Relaxed structures: Im-3m V(110) on Pna21 ZnSiN2(100)

10 cells of V(110) on 2 of ZnSiN2(100), with [1-1-1] along [001]; the film is strained by +4.4% and −4.3% in the plane and −0.1% along its normal. The learned potential PET-MAD placed the film on the substrate, for up to three pairs of terminations. DFT then relaxed up to 6 Å on each side of the interface, with the rest of the substrate held and the rest of the film rigid, and the same atoms of each slab alone.

The interface (N56Si28V60Zn28), relaxed in r2SCAN+rVV10:
172
Lattice="5.0186 0 0 0 12.4886 0 0 0 43.2" pbc="T T F"
N 0.488 5.348 7.101
N 0.488 11.592 7.101
Zn 2.351 5.465 7.336
Zn 2.351 11.71 7.336
N 0.771 2.506 7.41
N 0.771 8.75 7.41
Si 2.385 2.41 7.66
Si 2.385 8.655 7.66
Zn 5.017 0.754 7.928
N 3.296 3.793 7.878
Zn 5.017 6.998 7.928
N 3.296 10.037 7.878
Si 0.037 3.984 7.953
Si 0.037 10.228 7.953
N 3.017 0.945 8.22
N 3.017 7.189 8.22
N 0.461 4.049 9.704
N 0.461 10.294 9.704
Si 2.495 0.766 9.921
Zn 2.489 3.928 9.904
Si 2.495 7.011 9.921
Zn 2.489 10.172 9.904
N 0.776 0.621 9.986
N 0.776 6.866 9.986
Si 0.016 5.458 10.631
N 3.289 5.623 10.558
Si 0.016 11.703 10.631
N 3.289 11.867 10.558
Zn 0.011 2.342 10.683
Zn 0.011 8.586 10.683
N 2.993 2.179 10.819
N 2.993 8.423 10.819
N 0.476 5.296 12.313
N 0.476 11.54 12.313
Zn 2.51 5.467 12.44
Zn 2.51 11.712 12.44
Si 2.506 2.341 12.497
Si 2.506 8.585 12.497
N 0.771 2.505 12.585
N 0.771 8.749 12.585
N 3.28 3.739 13.168
N 3.28 9.984 13.168
Zn 0 0.777 13.313
Si 5.015 3.903 13.257
Zn 0 7.021 13.313
Si 5.015 10.148 13.257
N 2.985 0.948 13.44
N 2.985 7.193 13.44
N 0.476 4.071 14.928
N 0.476 10.315 14.928
Si 2.506 0.781 15.111
Zn 2.51 3.899 15.055
Si 2.506 7.025 15.111
Zn 2.51 10.143 15.055
N 0.771 0.617 15.2
N 0.771 6.862 15.2
N 3.28 5.627 15.782
N 3.28 11.871 15.782
Zn 0 2.345 15.928
Si 5.015 5.463 15.871
Zn 0 8.589 15.928
Si 5.015 11.707 15.871
N 2.985 2.174 16.055
N 2.985 8.418 16.055
N 0.476 5.296 17.542
N 0.476 11.54 17.542
Si 2.506 2.341 17.726
Zn 2.51 5.467 17.669
Si 2.506 8.585 17.726
Zn 2.51 11.712 17.669
N 0.771 2.505 17.814
N 0.771 8.749 17.814
N 3.28 3.739 18.397
N 3.28 9.984 18.397
Zn 0 0.777 18.542
Si 5.015 3.903 18.485
Zn 0 7.021 18.542
Si 5.015 10.148 18.485
N 2.985 0.948 18.669
N 2.985 7.193 18.669
N 0.486 10.309 20.137
N 0.481 4.072 20.151
Si 2.5 0.788 20.335
Zn 2.518 3.896 20.318
Zn 2.513 10.127 20.287
N 0.766 0.629 20.392
N 0.781 6.874 20.426
Si 2.521 7.026 20.361
Si 5.014 11.715 21.037
N 3.274 11.863 20.995
Si 0.013 5.464 21.102
N 3.285 5.631 21.06
Zn 5.016 2.351 21.167
Zn 0.024 8.6 21.154
N 2.992 2.148 21.313
N 3.025 8.418 21.324
N 0.522 5.306 22.749
N 0.508 11.552 22.664
Zn 2.522 11.747 22.86
Si 2.505 2.299 23.005
N 0.773 2.479 23.011
Zn 2.551 5.479 23.006
Si 2.553 8.618 23.004
N 0.835 8.831 23.005
N 3.321 3.711 23.616
Zn 0.202 7.082 23.747
N 3.319 10.03 23.714
Zn 0.087 0.655 23.772
Si 0.08 3.918 23.807
Si 0.075 10.249 23.757
N 2.891 0.939 24.085
N 2.996 7.309 24.134
V 2.663 11.495 25.514
V 3.095 3.994 25.586
V 3.538 8.944 25.598
V 1.511 1.537 25.749
V 2.011 6.435 25.74
V 3.972 1.509 25.827
V 0.954 8.959 25.816
V 4.457 6.396 25.943
V 0.201 11.526 25.958
V 0.592 4.042 26.195
V 3.277 0.182 27.764
V 0.246 7.743 27.834
V 2.749 7.743 27.809
V 1.787 10.195 27.777
V 4.295 10.204 27.8
V 0.767 0.236 27.893
V 2.255 2.701 27.855
V 3.77 5.223 27.926
V 4.743 2.696 27.98
V 1.273 5.289 28.007
V 1.003 8.97 29.934
V 3.504 8.993 29.933
V 0.006 11.433 29.941
V 2.515 11.418 29.92
V 1.503 1.413 29.965
V 4.006 1.431 29.956
V 0.487 3.951 30.016
V 3.001 3.956 29.985
V 2.012 6.492 29.977
V 4.508 6.525 29.99
V 0.748 0.213 32.061
V 3.257 0.213 32.061
V 2.254 2.711 32.061
V 4.763 2.711 32.061
V 1.25 5.209 32.061
V 3.759 5.209 32.061
V 0.246 7.707 32.061
V 2.756 7.707 32.061
V 1.752 10.204 32.061
V 4.261 10.204 32.061
V 1.503 1.467 34.186
V 4.013 1.467 34.186
V 0.5 3.964 34.186
V 3.009 3.964 34.186
V 2.005 6.462 34.186
V 4.515 6.462 34.186
V 1.002 8.96 34.186
V 3.511 8.96 34.186
V 2.507 11.458 34.186
V 5.016 11.458 34.186
V 0.753 0.222 36.158
V 3.262 0.222 36.158
V 2.259 2.72 36.158
V 4.768 2.72 36.158
V 1.255 5.218 36.158
V 3.764 5.218 36.158
V 0.251 7.715 36.158
V 2.76 7.715 36.158
V 1.757 10.213 36.158
V 4.266 10.213 36.158

The strained slab of Im-3m V(110) alone (V60), relaxed in r2SCAN+rVV10:
60
Lattice="5.0186 0 0 0 12.4886 0 0 0 24" pbc="T T F"
V 1.534 1.456 6.863
V 4.043 1.456 6.863
V 0.53 3.953 6.863
V 3.039 3.953 6.863
V 2.035 6.451 6.863
V 4.545 6.451 6.863
V 1.032 8.949 6.863
V 3.541 8.949 6.863
V 0.028 11.447 6.863
V 2.537 11.447 6.863
V 0.779 0.21 8.833
V 3.288 0.21 8.833
V 2.284 2.708 8.833
V 4.793 2.708 8.833
V 1.28 5.205 8.833
V 3.79 5.205 8.833
V 0.277 7.703 8.833
V 2.786 7.703 8.833
V 1.782 10.201 8.833
V 4.292 10.201 8.833
V 1.53 1.465 10.956
V 4.039 1.465 10.956
V 0.526 3.963 10.956
V 3.035 3.963 10.956
V 2.032 6.46 10.956
V 4.541 6.46 10.956
V 1.028 8.958 10.956
V 3.537 8.958 10.956
V 0.024 11.456 10.956
V 2.534 11.456 10.956
V 0.779 0.22 13.041
V 3.288 0.22 13.041
V 2.285 2.718 13.041
V 4.794 2.718 13.041
V 1.281 5.216 13.041
V 3.79 5.216 13.041
V 0.277 7.713 13.041
V 2.787 7.713 13.041
V 1.783 10.211 13.041
V 4.292 10.211 13.041
V 1.534 1.474 15.166
V 4.044 1.474 15.166
V 0.531 3.971 15.166
V 3.04 3.971 15.166
V 2.036 6.469 15.166
V 4.546 6.469 15.166
V 1.033 8.967 15.166
V 3.542 8.967 15.166
V 0.029 11.464 15.166
V 2.538 11.464 15.166
V 0.784 0.229 17.137
V 3.293 0.229 17.137
V 2.29 2.727 17.137
V 4.799 2.727 17.137
V 1.286 5.224 17.137
V 3.795 5.224 17.137
V 0.282 7.722 17.137
V 2.792 7.722 17.137
V 1.788 10.22 17.137
V 4.297 10.22 17.137
